Relaxed structures from a DFT study of a Si dangling bond (backed by two Si and one O) near the interface of HfO2/SiO2 on Si(001)

They can include metastable forms and reference structures, such as a clean host or a free molecule. Learned potentials proposed many of the starting structures, and made any amorphous part.

A reaction's end (H7Hf33NO130Si122), relaxed in r2SCAN:
293
Lattice="10.8885 0 0 0 10.8885 0 1.0762 -0.3654 37.9438" pbc="T T T"
O 2.858 2.715 0.138
O 8.308 8.107 0.195
Si 4.036 3.842 0.281
Si 9.461 9.254 0.255
Si 1.587 1.728 0.409
Si 1.994 7.034 0.357
Si 7.195 6.961 0.49
Si 4.091 9.362 0.452
Si 7.511 1.792 0.556
Si 9.18 3.572 0.597
Si 0.24 8.136 1.536
Si 2.812 0.042 1.617
Si 5.674 2.768 1.648
Si 8.482 0.01 1.701
Si 3.026 5.454 1.707
Si 0.098 2.757 1.848
Si 8.304 5.375 1.791
Si 5.632 8.174 1.755
Si 4.268 1.367 2.972
Si 9.781 6.784 2.992
Si 1.519 9.518 3
Si 7.033 9.567 3.043
Si 1.559 4.151 3.063
Si 4.333 6.787 3.131
Si 9.778 1.285 3.186
Si 6.923 4.093 3.155
Si 5.626 0.017 4.381
Si 2.925 2.73 4.371
Si 8.346 2.696 4.436
Si 0.211 5.48 4.436
Si 2.906 8.179 4.386
Si 8.401 8.158 4.365
Si 5.641 5.453 4.534
Si 0.248 10.828 4.492
Si 1.602 1.363 5.785
Si 6.977 1.354 5.78
Si 4.246 4.069 5.802
Si 9.73 4.082 5.772
Si 1.562 6.835 5.782
Si 7.054 6.827 5.801
Si 4.281 9.533 5.762
Si 9.729 9.489 5.795
Si 8.356 -0.012 7.115
Si 0.21 2.719 7.131
Si 5.632 2.72 7.139
Si 2.905 5.462 7.135
Si 5.658 8.181 7.137
Si 2.947 0.009 7.158
Si 8.389 5.441 7.161
Si 11.089 8.15 7.164
Si 4.31 1.37 8.525
Si 9.712 1.352 8.477
Si 1.557 4.106 8.494
Si 6.995 4.075 8.498
Si 4.29 6.8 8.493
Si 9.739 6.799 8.539
Si 1.565 9.52 8.5
Si 7.022 9.538 8.507
Si 11.052 -0.029 9.832
Si 2.951 2.776 9.84
Si 5.688 0.016 9.872
Si 8.343 2.699 9.854
Si 5.644 5.438 9.865
Si 11.093 5.434 9.888
Si 2.946 8.172 9.859
Si 8.363 8.168 9.882
Si 1.558 1.372 11.078
Si 9.678 4.076 11.201
Si 1.58 6.813 11.222
Si 6.984 6.808 11.229
Si 4.348 9.528 11.203
Si 7.022 1.351 11.291
Si 4.313 4.097 11.278
Si 9.701 9.528 11.272
Si 2.962 0.078 12.41
Si 11.056 2.648 12.438
Si 2.96 5.508 12.611
Si 8.334 5.453 12.584
Si 5.675 8.175 12.638
Si 11.106 8.166 12.586
Si 8.325 -0.046 12.703
Si 5.673 2.721 12.665
Si 1.524 4.033 13.716
Si 1.664 9.601 13.757
Si 4.275 1.304 13.941
Si 9.781 1.317 13.935
Si 9.729 6.808 13.941
Si 7.007 4.113 14.041
Si 4.247 6.913 14.055
Si 6.997 9.475 14.164
Si 2.619 2.512 15.074
Si 10.935 5.175 15.082
Si 0.553 0.178 15.176
Si 8.725 2.959 15.198
Si 3.273 8.766 15.234
Si 5.842 5.761 15.321
Si 5.089 10.393 15.252
Si 8.236 7.84 15.469
O 1.563 1.386 15.621
O 9.842 4.076 15.687
O 7.055 6.758 15.774
H 0.841 5.802 16.162
O 3.049 3.336 16.408
O 8.177 2.178 16.525
O 11.193 10.242 16.576
H 5.365 -0.061 16.653
O 5.095 5.416 16.727
O 2.483 8.646 16.699
O 8.906 8.099 16.955
Si 1.278 9.357 17.549
O 6.473 3.563 17.877
Si 7.851 2.723 18.016
Si 2.585 3.383 17.959
O 10.022 5.912 17.985
O 1.061 3.978 18.081
Si 5.305 4.653 18.128
Si 9.779 7.502 18.199
O 11.218 8.241 18.236
O 9.218 3.474 18.509
O 2.677 1.894 18.559
O 3.821 4.208 18.642
Si 10.495 4.498 18.65
O 1.958 10.26 18.706
O 7.425 1.519 18.979
O 5.941 5.577 19.297
Si 2.067 0.767 19.528
O 8.994 7.74 19.628
O 0.568 1.296 19.89
O 6.666 10.079 19.982
O 10.72 4.759 20.219
Si 7.529 0.555 20.258
O 9.129 0.274 20.424
Si 6.383 5.197 20.811
O 2.934 0.594 20.874
Si 10.388 1.048 21.052
O 7.828 4.54 21.08
Si 9.194 8 21.222
Hf 5.996 8.811 21.315
O 5.281 4.163 21.441
O 6.381 6.671 21.509
O 10.365 8.964 21.572
O 7.082 1.215 21.653
O 3.251 5.766 21.659
Hf 9.715 4.477 21.83
O 10.027 2.43 21.896
O 4.143 8.241 21.873
O 9.32 6.592 22.079
O 1.546 7.706 22.142
O 7.857 8.582 22.054
O 2.846 3.153 22.168
Si 3.884 4.374 22.194
O 11.037 0.292 22.332
Si 3.01 7.194 22.363
O 5.387 10.29 22.574
Hf 3.145 1.046 22.79
O 11.288 4.824 23.144
Hf 0.687 9.243 23.116
Hf 7.581 6.65 23.334
O 2.578 9.965 23.283
Hf 6.574 0.86 23.539
O 4.9 1.972 23.58
O 1.585 1.822 23.734
O 6.467 5.021 23.819
O 3.835 4.611 23.851
O 8.856 4.875 23.949
Hf 10.429 1.552 23.956
O 8.403 1.996 24.006
O 3.343 7.217 24.038
O 5.876 7.629 24.035
Hf 4.433 9.204 24.12
Hf 1.84 3.838 24.175
O 11.455 7.836 24.65
Hf 10.423 6.041 24.737
O 10.624 10.612 24.724
O 8.723 7.46 24.793
O 6.216 10.157 24.889
O 3.713 0.348 25.047
Hf 7.496 3.619 25.012
Hf 5.036 5.936 24.982
O 10.994 3.085 25.257
O 6.575 1.683 25.546
O 1.376 5.49 25.463
Hf 4.537 2.213 25.718
O 2.711 3.022 25.901
O 5.58 4.023 25.928
Hf 2.152 7.328 26
O 3.708 8.784 26.017
O 6.693 6.282 26.328
O 3.758 6.038 26.502
O 8.596 9.772 26.524
O 9.786 6.004 26.612
Hf 6.814 -0.239 26.756
O 1.449 0.786 26.844
Hf 8.293 7.591 26.791
Hf 10.514 10.434 26.779
O 7.984 3.77 26.905
O 1.271 9.131 26.853
Hf 3.016 10.484 26.892
O 9.912 1.465 27.021
Hf 0.935 2.727 27.162
O 4.676 0.905 27.347
O 6.473 8.832 27.557
Hf 6.501 4.93 27.901
O 9.966 7.948 28.026
O 1.939 6.914 28.052
O 7.254 1.14 28.189
O 10.378 3.924 28.202
O 2.231 3.813 28.319
Hf 8.863 2.508 28.362
O 4.897 3.682 28.462
Hf 3.376 5.488 28.487
O 8.023 6.172 28.553
Hf 9.959 5.868 28.76
O 2.795 9.694 28.842
O 5.219 6.414 28.854
O 10.613 10.346 28.857
Hf 0.836 8.523 28.959
Hf 5.581 1.875 29.206
O 0.92 1.887 29.325
O 7.291 3.474 29.406
Hf 5.755 8.36 29.4
O 5.387 10.508 29.659
O 3.708 1.514 29.901
O 11.101 6.951 30.105
Hf 2.348 2.996 30.206
O 9.272 1.886 30.26
O 7.418 8.263 30.306
O 2.907 5.142 30.373
Hf 3.568 10.365 30.516
Hf 10.893 0.516 30.558
O 9.531 4.686 30.746
O 0.958 9.405 30.849
O 4.446 8.522 30.952
O 5.85 2.476 31.244
Hf 7.932 3.238 31.385
O 1.899 0.944 31.592
O 1.056 3.733 31.642
Si 7.777 8.403 31.875
Si 10.58 4.542 31.96
O 3.513 3.419 32.056
O 7.054 4.89 32.084
O 9.242 7.864 32.126
Hf 11.244 7.908 32.135
O 9.918 0.116 32.284
O 2.407 7.264 32.29
O 7.512 9.94 32.308
Hf 2.528 5.256 32.449
Si 4.815 2.607 32.504
O 7.824 1.702 32.629
O 11.239 5.852 32.622
O 3.08 9.862 32.644
O 6.599 7.556 32.682
Si 8.442 0.249 32.913
O 4.219 1.124 32.886
Si 2.681 0.503 32.967
O 4.74 6.009 32.97
Hf 4.129 8.041 33.044
O 9.768 3.618 33.066
Si 6.39 5.944 33.074
O 5.428 3.31 33.845
O 11.179 8.733 33.941
H 5.392 10.474 34.008
O 1.893 0.798 34.311
O 2.414 5.165 34.416
N 5.336 9.525 34.37
O 8.249 0.062 34.541
O 7.169 5.841 34.507
H 6.295 9.249 34.566
Si 9.977 3.457 34.722
O 3.347 7.594 34.843
O 11.494 2.899 35.086
O 8.781 2.518 35.241
O 9.216 7.482 35.236
O 3.479 2.53 35.338
O 9.618 4.921 35.292
H 4.856 9.571 35.265
Si 1.939 1.968 35.443
Si 5.101 2.798 35.37
Si 2.387 6.418 35.434
Si 10.729 8.127 35.355
Si 7.81 1.253 35.547
O 6.186 1.557 35.501
Si 8.463 6.064 35.472
O 11.76 6.936 35.72
O 5.44 3.79 36.62
O 10.798 9.205 36.604
O 1.851 1.266 36.905
O 2.818 5.867 36.909
O 8.145 0.79 37.049
O 7.839 5.998 36.973
H 10.742 3.635 37.214
H 5.839 9.588 37.202
O 4.099 7.869 37.864

A reaction's end (H7Hf33NO130Si122), relaxed in r2SCAN:
293
Lattice="10.8885 0 0 0 10.8885 0 1.0762 -0.3654 37.9438" pbc="T T T"
O 2.876 2.715 0.114
O 8.307 8.121 0.177
Si 4.045 3.849 0.278
Si 9.467 9.261 0.255
Si 1.597 1.74 0.399
Si 1.99 7.008 0.376
Si 4.121 9.354 0.375
Si 7.206 6.962 0.486
Si 7.535 1.806 0.558
Si 9.2 3.582 0.6
Si 0.239 8.129 1.533
Si 2.829 0.026 1.561
Si 5.683 2.767 1.637
Si 8.487 0.013 1.701
Si 3.026 5.436 1.72
Si 5.631 8.176 1.73
Si 0.113 2.758 1.849
Si 8.315 5.38 1.788
Si 4.268 1.354 2.944
Si 9.786 6.786 2.994
Si 1.536 9.523 2.973
Si 7.035 9.559 3.029
Si 1.568 4.14 3.075
Si 6.931 4.093 3.146
Si 4.345 6.786 3.117
Si 9.79 1.284 3.182
Si 5.63 0.016 4.364
Si 2.938 2.715 4.365
Si 8.355 2.697 4.428
Si 0.218 5.48 4.434
Si 2.916 8.18 4.368
Si 8.405 8.159 4.361
Si 5.647 5.453 4.525
Si 0.264 10.823 4.478
Si 4.289 9.532 5.749
Si 1.612 1.357 5.779
Si 6.983 1.351 5.767
Si 4.256 4.064 5.792
Si 9.737 4.081 5.768
Si 1.574 6.838 5.772
Si 7.06 6.825 5.795
Si 9.74 9.489 5.785
Si 8.365 -0.012 7.103
Si 0.22 2.717 7.123
Si 5.642 2.718 7.13
Si 2.915 5.46 7.123
Si 5.665 8.181 7.128
Si 2.957 0.005 7.151
Si 8.396 5.44 7.155
Si 0.21 8.15 7.155
Si 4.319 1.368 8.517
Si 9.72 1.351 8.468
Si 1.566 4.105 8.484
Si 7.003 4.072 8.491
Si 4.298 6.798 8.484
Si 9.748 6.798 8.531
Si 1.575 9.518 8.494
Si 7.032 9.537 8.496
Si 11.061 -0.03 9.825
Si 8.352 2.698 9.847
Si 2.96 2.775 9.831
Si 5.699 0.015 9.864
Si 5.653 5.437 9.857
Si 11.103 5.433 9.88
Si 2.955 8.169 9.852
Si 8.372 8.168 9.873
Si 1.566 1.371 11.071
Si 9.688 4.075 11.193
Si 1.589 6.811 11.216
Si 6.993 6.807 11.221
Si 4.357 9.527 11.195
Si 7.032 1.35 11.284
Si 4.322 4.096 11.27
Si 9.71 9.528 11.265
Si 2.971 0.078 12.402
Si 11.066 2.647 12.432
Si 2.97 5.506 12.605
Si 8.344 5.453 12.576
Si 5.684 8.174 12.631
Si 11.115 8.166 12.579
Si 8.335 -0.047 12.696
Si 5.682 2.721 12.658
Si 1.533 4.033 13.711
Si 1.673 9.6 13.751
Si 4.284 1.304 13.934
Si 9.79 1.317 13.929
Si 9.738 6.808 13.935
Si 7.017 4.113 14.032
Si 4.257 6.912 14.049
Si 7.006 9.475 14.157
Si 2.628 2.511 15.069
Si 10.944 5.175 15.076
Si 0.563 0.179 15.17
Si 8.734 2.961 15.192
Si 3.283 8.767 15.227
Si 5.099 10.393 15.245
Si 5.853 5.761 15.314
Si 8.245 7.84 15.463
O 1.573 1.385 15.618
O 9.851 4.077 15.684
O 7.065 6.757 15.771
H 0.848 5.803 16.157
O 3.059 3.333 16.405
O 8.184 2.183 16.521
H 5.373 -0.061 16.646
O 11.202 10.243 16.572
O 5.108 5.412 16.722
O 2.494 8.648 16.695
O 8.915 8.1 16.951
Si 1.288 9.359 17.543
O 6.479 3.559 17.886
Si 7.861 2.723 18.012
Si 2.593 3.384 17.954
O 10.031 5.915 17.985
O 1.069 3.979 18.078
Si 5.314 4.653 18.124
Si 9.789 7.506 18.194
O 11.229 8.243 18.233
O 9.226 3.475 18.508
O 2.684 1.898 18.561
O 3.828 4.212 18.639
Si 10.503 4.5 18.645
O 1.967 10.261 18.703
O 7.442 1.515 18.976
O 5.947 5.58 19.293
Si 2.073 0.767 19.524
O 9.007 7.745 19.626
O 0.573 1.292 19.889
O 6.671 10.082 19.985
O 10.729 4.758 20.215
Si 7.537 0.557 20.258
O 9.134 0.271 20.435
Si 6.391 5.199 20.807
O 2.939 0.596 20.874
Si 10.395 1.047 21.053
O 7.836 4.544 21.08
Si 9.204 8.003 21.22
Hf 6.003 8.813 21.316
O 5.29 4.166 21.439
O 6.387 6.673 21.508
O 10.374 8.966 21.578
O 7.086 1.221 21.652
O 3.259 5.771 21.662
Hf 9.724 4.479 21.825
O 10.036 2.432 21.897
O 4.15 8.246 21.878
O 9.33 6.594 22.077
O 7.865 8.583 22.051
O 2.855 3.157 22.169
Si 3.894 4.379 22.193
O 1.553 7.708 22.151
O 11.046 0.294 22.335
Si 3.018 7.199 22.368
O 5.396 10.292 22.578
Hf 3.154 1.048 22.786
O 11.297 4.828 23.143
Hf 0.696 9.248 23.12
Hf 7.589 6.651 23.329
O 2.588 9.969 23.287
Hf 6.583 0.863 23.538
O 4.908 1.973 23.583
O 1.595 1.826 23.732
O 6.475 5.024 23.818
O 3.845 4.615 23.85
O 8.865 4.88 23.948
Hf 10.439 1.554 23.955
O 8.414 1.998 24.006
O 3.351 7.222 24.044
O 5.885 7.632 24.033
Hf 4.442 9.209 24.125
Hf 1.85 3.841 24.171
Hf 10.434 6.048 24.729
O 11.466 7.844 24.658
O 10.639 10.616 24.732
O 8.734 7.468 24.784
O 6.225 10.161 24.893
Hf 7.508 3.622 25.01
Hf 5.045 5.94 24.981
O 3.722 0.35 25.055
O 11.004 3.086 25.256
O 6.586 1.686 25.546
O 1.384 5.495 25.463
Hf 4.547 2.215 25.718
O 2.721 3.024 25.897
O 5.593 4.027 25.929
Hf 2.16 7.331 26.006
O 3.721 8.786 26.028
O 6.702 6.29 26.321
O 3.764 6.038 26.504
O 8.607 9.785 26.52
O 9.793 6.01 26.604
Hf 6.823 -0.23 26.757
O 1.46 0.789 26.846
Hf 8.303 7.602 26.78
Hf 10.526 10.433 26.785
O 8 3.774 26.903
O 1.287 9.135 26.865
Hf 3.026 10.488 26.901
O 9.929 1.466 27.032
Hf 0.944 2.729 27.154
O 4.696 0.906 27.351
O 6.498 8.833 27.559
Hf 6.514 4.933 27.889
O 9.98 7.962 28.012
O 1.948 6.917 28.066
O 7.271 1.147 28.191
O 10.396 3.929 28.195
O 2.247 3.807 28.314
Hf 8.881 2.512 28.372
O 4.91 3.685 28.454
Hf 3.385 5.487 28.487
O 8.029 6.189 28.544
Hf 9.962 5.872 28.744
O 5.228 6.407 28.845
O 2.781 9.732 28.863
O 10.626 10.349 28.871
Hf 0.842 8.528 28.972
Hf 5.602 1.893 29.202
O 0.933 1.882 29.342
O 7.304 3.486 29.4
Hf 5.767 8.348 29.39
O 5.41 10.502 29.662
O 3.733 1.522 29.895
O 11.073 6.957 30.108
Hf 2.365 2.987 30.194
O 9.287 1.9 30.267
O 2.911 5.129 30.374
O 7.384 8.225 30.367
Hf 3.604 10.377 30.523
Hf 10.907 0.508 30.577
O 9.544 4.688 30.722
O 4.408 8.491 30.897
O 0.936 9.379 30.88
O 5.857 2.517 31.235
Hf 7.935 3.264 31.387
O 1.953 0.869 31.598
O 1.06 3.707 31.642
Si 10.584 4.529 31.939
Si 7.716 8.419 31.936
O 3.509 3.397 32.066
O 7.077 4.945 32.068
Hf 11.172 7.889 32.135
O 9.178 7.859 32.196
O 9.888 0.105 32.268
O 2.401 7.232 32.258
O 7.467 9.966 32.318
Si 4.837 2.612 32.509
Hf 2.523 5.204 32.451
O 7.816 1.724 32.618
O 11.243 5.836 32.608
O 3.207 9.853 32.717
O 6.505 7.604 32.753
Si 8.416 0.264 32.913
O 4.263 1.131 32.884
O 4.726 5.955 32.932
Si 2.746 0.495 32.993
O 9.76 3.623 33.043
Hf 4.06 7.969 32.968
Si 6.376 5.952 33.084
O 5.451 3.326 33.843
O 11.194 8.736 33.928
O 1.909 0.827 34.298
O 2.422 5.185 34.413
O 8.273 0.098 34.541
O 7.183 5.849 34.5
Si 9.985 3.483 34.703
O 3.417 7.582 34.811
O 11.503 2.926 35.052
O 8.776 2.569 35.222
O 9.241 7.498 35.24
O 3.491 2.557 35.321
O 9.649 4.956 35.259
Si 1.949 2 35.429
Si 5.116 2.819 35.372
Si 2.427 6.434 35.439
Si 10.751 8.15 35.357
Si 7.833 1.289 35.541
O 6.206 1.585 35.527
Si 8.479 6.082 35.464
O 11.813 6.984 35.717
H 3.133 9.503 36.115
H 2.652 10.047 36.275
H 5.707 10.497 36.538
O 5.443 3.819 36.617
O 10.801 9.227 36.603
H 6.913 9.366 36.698
O 1.838 1.327 36.898
O 2.841 5.864 36.905
N 5.959 9.601 36.925
O 8.213 0.827 37.029
O 7.864 5.995 36.964
H 10.75 3.636 37.209
O 4.108 7.83 37.925

A reaction's end (H7Hf33NO130Si122), relaxed in HSE06:
293
Lattice="10.8885 0 0 0 10.8885 0 1.0762 -0.3654 37.9438" pbc="T T T"
O 2.858 2.701 0.171
O 8.307 8.101 0.228
Si 4.032 3.829 0.301
Si 9.46 9.244 0.273
Si 1.589 1.714 0.429
Si 1.99 7.031 0.372
Si 7.192 6.958 0.508
Si 4.085 9.358 0.48
Si 7.505 1.785 0.582
Si 9.17 3.559 0.631
Si 2.808 0.037 1.643
Si 0.237 8.128 1.554
Si 8.478 -0.001 1.715
Si 5.668 2.76 1.67
Si 3.019 5.446 1.717
Si 8.296 5.37 1.81
Si 5.629 8.167 1.773
Si 0.096 2.745 1.864
Si 4.264 1.361 2.991
Si 9.777 6.777 3.004
Si 1.513 9.511 3.016
Si 1.555 4.143 3.073
Si 4.328 6.776 3.141
Si 7.031 9.559 3.056
Si 9.774 1.274 3.197
Si 6.917 4.088 3.17
Si 5.623 0.01 4.391
Si 2.92 2.725 4.381
Si 8.343 2.689 4.441
Si 0.207 5.472 4.442
Si 2.903 8.171 4.393
Si 8.398 8.15 4.374
Si 5.634 5.447 4.545
Si 0.243 10.82 4.503
Si 6.974 1.349 5.784
Si 1.597 1.358 5.789
Si 4.24 4.063 5.809
Si 9.726 4.074 5.774
Si 1.558 6.829 5.785
Si 7.05 6.821 5.806
Si 4.278 9.526 5.766
Si 9.724 9.481 5.802
Si 8.353 -0.017 7.114
Si 0.206 2.714 7.131
Si 5.629 2.714 7.139
Si 2.901 5.457 7.136
Si 5.654 8.176 7.137
Si 2.944 0.004 7.157
Si 8.386 5.434 7.16
Si 11.086 8.143 7.164
Si 9.708 1.347 8.473
Si 4.306 1.364 8.522
Si 1.552 4.101 8.489
Si 6.992 4.069 8.494
Si 4.286 6.795 8.489
Si 9.736 6.792 8.535
Si 1.563 9.515 8.495
Si 7.019 9.533 8.502
Si 11.049 -0.034 9.822
Si 8.34 2.694 9.846
Si 2.947 2.772 9.831
Si 5.686 0.011 9.865
Si 5.641 5.433 9.854
Si 11.091 5.429 9.881
Si 2.944 8.169 9.851
Si 8.36 8.164 9.872
Si 1.554 1.367 11.064
Si 9.676 4.072 11.188
Si 1.578 6.81 11.21
Si 6.979 6.804 11.213
Si 4.347 9.523 11.193
Si 7.019 1.347 11.281
Si 4.309 4.094 11.264
Si 9.699 9.525 11.258
Si 2.961 0.076 12.392
Si 11.053 2.642 12.421
Si 5.669 2.719 12.647
Si 2.961 5.507 12.595
Si 8.331 5.452 12.563
Si 5.674 8.17 12.623
Si 11.103 8.163 12.567
Si 8.323 -0.052 12.685
Si 1.523 4.031 13.691
Si 1.663 9.597 13.734
Si 4.271 1.302 13.92
Si 9.777 1.313 13.915
Si 9.724 6.807 13.917
Si 7.005 4.114 14.013
Si 4.249 6.91 14.04
Si 6.997 9.468 14.142
Si 10.927 5.17 15.049
Si 0.554 0.177 15.148
Si 2.615 2.511 15.051
Si 8.717 2.959 15.17
Si 3.275 8.767 15.206
Si 5.09 10.389 15.22
Si 5.848 5.758 15.302
Si 8.237 7.838 15.452
O 1.558 1.386 15.581
O 9.832 4.075 15.644
O 7.056 6.758 15.748
H 0.824 5.791 16.137
O 3.033 3.33 16.389
O 8.165 2.19 16.5
O 11.203 10.247 16.55
H 5.367 -0.072 16.621
O 5.116 5.4 16.71
O 2.493 8.658 16.675
O 8.908 8.094 16.936
Si 1.287 9.366 17.523
Si 2.576 3.388 17.939
O 6.465 3.543 17.885
Si 7.854 2.722 17.995
O 10.035 5.925 17.979
O 1.059 3.992 18.069
Si 5.307 4.644 18.115
Si 9.788 7.513 18.181
O 11.225 8.252 18.205
O 2.656 1.905 18.549
O 9.213 3.489 18.472
O 3.817 4.208 18.613
Si 10.492 4.505 18.635
O 1.963 10.268 18.682
O 7.459 1.509 18.958
O 5.936 5.564 19.288
Si 2.058 0.77 19.511
O 9.017 7.758 19.615
O 11.444 1.276 19.88
O 6.662 10.086 19.967
Si 7.528 0.556 20.246
O 10.701 4.743 20.206
O 9.121 0.268 20.439
Si 6.372 5.196 20.806
O 2.925 0.609 20.856
Si 10.384 1.042 21.05
O 7.812 4.543 21.088
Si 9.194 7.997 21.213
Hf 5.992 8.81 21.293
O 5.267 4.175 21.44
O 6.367 6.671 21.497
O 7.067 1.22 21.633
O 10.353 8.957 21.602
O 3.241 5.778 21.667
Hf 9.705 4.477 21.823
O 10.027 2.426 21.89
O 4.147 8.246 21.872
O 7.848 8.568 22.029
O 9.31 6.586 22.061
O 1.553 7.725 22.142
O 2.84 3.169 22.172
Si 3.876 4.389 22.197
O 11.038 0.293 22.329
Si 3.012 7.208 22.366
O 5.411 10.274 22.57
Hf 3.128 1.057 22.772
O 11.268 4.82 23.146
Hf 0.693 9.252 23.121
Hf 7.572 6.652 23.321
O 2.588 9.978 23.274
Hf 6.571 0.866 23.522
O 4.883 1.955 23.567
O 1.577 1.837 23.72
O 6.464 5.028 23.826
Hf 10.429 1.564 23.947
O 3.831 4.621 23.85
O 8.847 4.882 23.942
O 8.398 2.005 23.999
O 3.344 7.23 24.036
O 5.875 7.626 24.04
Hf 4.438 9.212 24.118
Hf 1.833 3.848 24.178
Hf 10.415 6.048 24.73
O 11.452 7.844 24.651
O 10.628 10.631 24.726
O 8.716 7.452 24.785
O 6.214 10.173 24.888
Hf 7.489 3.626 25.015
Hf 5.036 5.937 24.99
O 3.707 0.35 25.058
O 10.997 3.082 25.259
O 6.565 1.697 25.523
O 1.369 5.502 25.451
Hf 4.529 2.21 25.702
O 2.705 3.025 25.894
O 5.574 4.026 25.93
Hf 2.15 7.334 26
O 3.7 8.793 26.012
O 6.688 6.287 26.337
O 3.75 6.047 26.504
O 8.602 9.775 26.522
O 9.782 6.013 26.608
Hf 6.822 -0.232 26.75
Hf 8.296 7.59 26.788
Hf 10.521 10.447 26.78
O 1.451 0.79 26.855
O 7.971 3.773 26.911
O 1.272 9.139 26.858
Hf 3.016 10.488 26.899
O 9.918 1.473 27.036
Hf 0.934 2.729 27.167
O 4.676 0.922 27.343
O 6.482 8.85 27.564
Hf 6.502 4.94 27.909
O 1.937 6.918 28.049
O 9.969 7.943 28.025
O 7.247 1.154 28.179
O 10.373 3.932 28.204
O 2.231 3.814 28.322
Hf 8.858 2.517 28.366
O 4.901 3.703 28.482
Hf 3.377 5.492 28.49
O 8.027 6.179 28.553
Hf 9.963 5.879 28.755
O 2.799 9.697 28.85
O 5.213 6.432 28.855
O 10.618 10.344 28.855
Hf 0.837 8.528 28.959
Hf 5.578 1.883 29.207
O 0.919 1.895 29.338
O 7.29 3.475 29.416
Hf 5.759 8.377 29.406
O 5.381 10.517 29.652
O 3.71 1.522 29.907
O 11.101 6.957 30.103
Hf 2.349 3.004 30.212
O 9.262 1.879 30.256
O 7.418 8.287 30.315
O 2.898 5.14 30.373
Hf 3.569 10.376 30.523
Hf 10.889 0.518 30.557
O 9.54 4.667 30.774
O 0.952 9.407 30.849
O 4.459 8.544 30.965
O 5.856 2.469 31.257
Hf 7.934 3.239 31.392
O 1.901 0.941 31.595
O 1.072 3.735 31.66
Si 7.793 8.413 31.878
Si 10.594 4.535 31.983
O 3.529 3.432 32.051
O 7.06 4.885 32.109
O 9.256 7.875 32.114
Hf 11.251 7.909 32.139
O 9.928 0.126 32.289
O 2.42 7.268 32.292
O 7.533 9.944 32.328
Si 4.818 2.608 32.511
Hf 2.539 5.261 32.453
O 7.844 1.709 32.639
O 11.257 5.854 32.617
O 6.628 7.557 32.687
O 3.085 9.873 32.65
Si 8.458 0.257 32.925
O 4.21 1.134 32.893
Si 2.678 0.51 32.973
O 4.762 6.03 32.985
O 9.803 3.623 33.103
Si 6.408 5.954 33.088
Hf 4.131 8.051 33.055
O 5.418 3.302 33.86
O 11.174 8.72 33.953
H 5.299 10.487 34.116
O 1.892 0.808 34.316
O 2.426 5.18 34.419
N 5.35 9.513 34.397
O 7.182 5.849 34.522
H 6.34 9.305 34.478
O 8.266 0.073 34.553
Si 9.996 3.458 34.755
O 3.35 7.604 34.851
O 11.509 2.9 35.13
O 8.804 2.513 35.263
O 9.619 4.916 35.326
O 9.226 7.474 35.258
H 4.953 9.443 35.329
O 3.488 2.512 35.362
Si 5.107 2.788 35.385
Si 2.398 6.427 35.441
Si 10.736 8.121 35.37
O 6.204 1.561 35.507
Si 1.948 1.957 35.466
Si 8.469 6.063 35.494
Si 7.826 1.257 35.562
O 11.772 6.937 35.73
O 5.439 3.77 36.643
O 10.8 9.19 36.625
O 1.867 1.244 36.92
O 2.826 5.879 36.917
O 7.839 6.004 36.991
O 8.145 0.8 37.067
H 10.72 3.615 37.244
H 5.826 9.585 37.229
O 4.092 7.871 37.899
